Relaxed surfaces of MgCuP (F-43m)

Miller indices refer to the conventional cell with roughly a = 5.6 Å. A slab's termination, or an adsorbate's site, needn't be the most stable one. Unless it was free, the lattice is the bulk crystal's, which may come from another functional.

A (331) slab (20 Cu, 20 Mg and 20 P atoms), relaxed in r2SCAN with the first 22 atoms held:
60
Lattice="8.0607 0 0 2.0152 8.7839 0 0 0 27.3961" pbc="T T F"
P 2.015 6.935 11.737
P 6.046 6.935 11.737
Cu 4.03 5.548 12.064
Cu 8.061 5.548 12.064
Mg 2.015 4.161 12.39
Mg 6.046 4.161 12.39
P 2.015 1.387 13.044
P 6.046 1.387 13.044
Cu 0 0 13.371
Cu 4.03 0 13.371
Mg 4.03 7.397 13.698
Mg 8.061 7.397 13.698
P 4.03 4.623 14.352
P 8.061 4.623 14.352
Cu 2.015 3.236 14.679
Cu 6.046 3.236 14.679
Mg 4.03 1.849 15.006
Mg 8.061 1.849 15.006
P 2.015 7.859 15.659
P 6.046 7.859 15.659
Cu 4.03 6.472 15.986
Cu 8.061 6.472 15.986
P 2.148 5.736 7.424
Cu 8.041 5.537 7.731
P 5.906 6.15 7.833
Mg 1.957 8.273 7.923
Cu 6.002 8.572 8.28
Cu 3.985 4.941 8.547
Mg 1.774 3.415 8.616
Mg 6.256 3.719 8.782
P 1.971 0.753 8.915
P 6.014 0.753 8.933
Cu 1.953 6.113 9.655
Mg 7.564 7.033 9.732
Mg 4.399 7.119 9.791
P 4.03 3.63 10.493
P 8.082 3.596 10.61
Mg 8.024 0.624 10.753
Mg 4.039 0.787 10.842
Cu 1.977 2.211 10.848
Cu 6.072 2.236 10.828
Mg 2.015 5.147 16.101
Mg 6.042 5.151 16.06
P 1.994 2.33 16.909
P 6.122 2.556 16.86
Mg 6.063 0.081 17.34
Cu 3.302 0.417 17.335
Cu 0.731 0.364 17.368
P 4.031 5.225 18.231
Cu 1.951 4.213 18.386
Cu 6.167 4.365 18.405
Mg 4.127 2.602 18.462
P 8.11 5.598 18.464
Mg 8.028 2.576 18.565
Mg 5.731 6.949 18.729
Mg 2.366 6.864 18.948
Cu 2.043 0.156 19.598
P 4.246 0.379 19.64
Cu 8.07 7.727 19.617
P 7.897 0.351 19.675

A (110) slab (16 Cu, 16 Mg and 16 P atoms), relaxed in r2SCAN with the first 18 atoms held:
48
Lattice="4.0303 0 0 0 11.3995 0 0 0 30.4414" pbc="T T F"
P 2.015 0 13.206
Mg 2.015 2.85 13.206
Cu 0 4.275 13.206
P 2.015 5.7 13.206
Mg 2.015 8.55 13.206
Cu 0 9.975 13.206
Mg 0 0 15.221
Cu 2.015 1.425 15.221
P 0 2.85 15.221
Mg 0 5.7 15.221
Cu 2.015 7.125 15.221
P 0 8.55 15.221
P 2.015 0 17.236
Mg 2.015 2.85 17.236
Cu 0 4.275 17.236
P 2.015 5.7 17.236
Mg 2.015 8.55 17.236
Cu 0 9.975 17.236
Cu 2.015 2.798 6.463
P 0 3.4 6.965
Mg 0 1.185 8.113
Cu 0 5.386 8.224
Mg 2.015 3.687 8.85
P 2.015 6.181 9.042
P 2.015 11.337 9.203
Mg 2.015 8.65 9.39
Cu 0 10.241 9.594
Cu 2.015 1.835 10.665
Mg 0 5.578 10.866
P 0 2.969 11.109
P 0 8.544 11.247
Cu 2.015 7.036 11.284
Mg 0 0.434 11.566
Mg 0 6.133 18.875
Cu 2.015 1.336 19.158
P 0 2.844 19.195
P 0 8.669 19.333
Mg 0 11.277 19.576
Cu 2.015 7.535 19.777
Cu 0 4.541 20.848
Mg 2.015 2.951 21.051
P 2.015 5.637 21.238
P 2.015 0.481 21.399
Mg 2.015 9.387 21.592
Cu 0 11.086 22.218
Mg 0 6.885 22.328
P 0 9.099 23.476
Cu 2.015 8.498 23.979

A (331) slab (20 Cu, 20 Mg and 20 P atoms), relaxed in r2SCAN with the first 24 atoms held:
60
Lattice="8.0607 0 0 2.0152 8.7839 0 0 0 26.7423" pbc="T T F"
P 4.03 3.698 11.083
P 8.061 3.698 11.083
Cu 2.015 2.312 11.41
Cu 6.046 2.312 11.41
Mg 4.03 0.925 11.737
Mg 8.061 0.925 11.737
P 2.015 6.935 12.39
P 6.046 6.935 12.39
Cu 4.03 5.548 12.717
Cu 8.061 5.548 12.717
Mg 2.015 4.161 13.044
Mg 6.046 4.161 13.044
P 2.015 1.387 13.698
P 6.046 1.387 13.698
Cu 0 0 14.025
Cu 4.03 0 14.025
Mg 4.03 7.397 14.352
Mg 8.061 7.397 14.352
P 4.03 4.623 15.006
P 8.061 4.623 15.006
Cu 2.015 3.236 15.333
Cu 6.046 3.236 15.333
Mg 4.03 1.849 15.659
Mg 8.061 1.849 15.659
P 4.028 2.697 7.483
P 8.061 2.696 7.478
Cu 4.029 5.057 7.76
Cu 8.06 5.056 7.751
Mg 4.031 0.046 7.89
Mg 8.058 0.046 7.889
Cu 2.014 1.706 7.934
Cu 6.045 1.707 7.927
P 2.013 6.212 8.245
P 6.046 6.211 8.247
Mg 2.009 3.813 9.189
Mg 6.05 3.811 9.189
P 2.015 0.346 9.846
P 6.045 0.35 9.842
Mg 4.029 6.197 10.153
Mg 8.061 6.194 10.15
Cu 2.014 7.76 10.184
Cu 6.045 7.759 10.184
P 5.975 7.935 16.216
P 2.043 7.962 16.237
Cu 4.046 6.395 16.714
Mg 6.39 5.234 16.872
Mg 1.687 5.247 16.954
Cu 8.027 7.39 17.186
P 6.017 2.425 17.531
P 2.098 2.45 17.605
Cu 4.55 0.649 18.002
Cu 7.317 0.588 18.072
Mg 3.916 8.694 18.191
Mg 4.071 3.657 18.607
Cu 5.961 7.054 18.701
Mg 8.071 3.204 18.83
Cu 1.888 7.053 18.887
P 7.979 5.723 18.987
P 3.937 6.103 19.064
Mg 7.896 8.229 19.937

A (111) slab (10 Cu, 10 Mg and 10 P atoms), relaxed in r2SCAN with the first 14 atoms held:
30
Lattice="4.0303 0 0 0 6.9808 0 0 0 30.7738" pbc="T T F"
P 0 0 12.096
P 2.015 3.49 12.096
Cu 0 2.327 12.919
Cu 2.015 5.817 12.919
Mg 2.015 1.163 13.742
Mg 0 4.654 13.742
P 0 2.327 15.387
P 2.015 5.817 15.387
Cu 2.015 1.163 16.21
Cu 0 4.654 16.21
Mg 0 0 17.032
Mg 2.015 3.49 17.032
P 2.015 1.163 18.678
P 0 4.654 18.678
Mg 0 6.949 7.455
Cu 2.015 3.43 8.567
P 0 4.697 8.629
P 2.015 1.1 8.731
Cu 0 0.064 9.86
Mg 0 2.633 10.279
Mg 2.015 5.459 10.29
Cu 2.015 3.649 19.511
Cu 0 6.877 19.492
Mg 0 2.308 20.061
Mg 2.015 5.889 20.689
P 0 0.128 21.966
P 2.015 3.534 22.067
Cu 2.015 1.119 22.341
Cu 0 2.438 22.62
Mg 0 4.904 23.043

A (311) slab (18 Cu, 18 Mg and 18 P atoms), relaxed in r2SCAN with the first 24 atoms held:
54
Lattice="6.9808 0 0 -2.3269 7.7175 0 0 0 29.3572" pbc="T T F"
Mg 0 2.105 11.886
Mg -1.163 5.964 11.886
Cu 4.654 1.403 12.316
Cu 3.49 5.262 12.316
P 2.327 0.702 12.745
P 1.163 4.56 12.745
Mg 3.49 3.157 13.605
Mg 2.327 7.016 13.605
Cu 1.163 2.456 14.034
Cu 0 6.314 14.034
P 5.817 1.754 14.464
P 4.654 5.613 14.464
Mg 1.163 0.351 15.323
Mg 0 4.21 15.323
Cu 4.654 3.508 15.753
Cu 3.49 7.367 15.753
P 2.327 2.806 16.182
P 1.163 6.665 16.182
Mg 4.654 1.403 17.042
Mg 3.49 5.262 17.042
Cu 2.327 0.702 17.471
Cu 1.163 4.56 17.471
P 0 0 17.901
P -1.163 3.859 17.901
P 4.578 1.382 7.463
P 3.415 5.242 7.464
Cu -0.251 2.031 7.674
Cu -1.414 5.891 7.677
Cu 2.834 2.963 7.864
Cu 1.67 6.822 7.865
Mg 5.112 3.648 8.757
Mg 3.946 7.508 8.757
P 1.16 2.455 9.326
P -0.002 6.313 9.329
Mg 3.615 1.097 9.867
Mg 2.454 4.952 9.868
Cu 1.226 0.369 10.519
Cu 0.064 4.228 10.52
P 4.704 3.523 11.221
P 3.542 7.383 11.221
Mg -0.423 6.207 18.614
Mg 0.856 2.333 18.88
P 3.407 0.953 19.559
Cu 5.271 2.321 19.563
P 2.284 4.928 19.557
Cu 4.577 4.85 19.637
Mg 3.646 7.383 20.269
Cu 2.909 2.952 20.544
Cu 1.074 6.596 20.571
P -0.366 1.953 21.442
P -1.058 5.936 21.392
Mg 0.869 4.144 21.611
Mg 1.808 0.763 21.661
Mg 4.764 3.631 22.113
